Relaxed crystal structures

Cs4AuI3 (Pm-3m), relaxed in r2SCAN+rVV10:
{"group": "Pm-3m", "cell": {"a": 7.579}, "sites": [["Cs", "1a", 0, 0, 0], ["Cs", "3c", 0, 0.5, 0.5], ["Au", "1b", 0.5, 0.5, 0.5], ["I", "3d", 0.5, 0, 0]]}

CsRb3AuI3 (Pm-3m), relaxed in r2SCAN+rVV10:
{"group": "Pm-3m", "cell": {"a": 7.343}, "sites": [["Cs", "1a", 0, 0, 0], ["Rb", "3c", 0, 0.5, 0.5], ["Au", "1b", 0.5, 0.5, 0.5], ["I", "3d", 0.5, 0, 0]]}

CsRb3NaI3 (Pm-3m), relaxed in r2SCAN+rVV10:
{"group": "Pm-3m", "cell": {"a": 7.601}, "sites": [["Cs", "1a", 0, 0, 0], ["Rb", "3c", 0, 0.5, 0.5], ["Na", "1b", 0.5, 0.5, 0.5], ["I", "3d", 0.5, 0, 0]]}
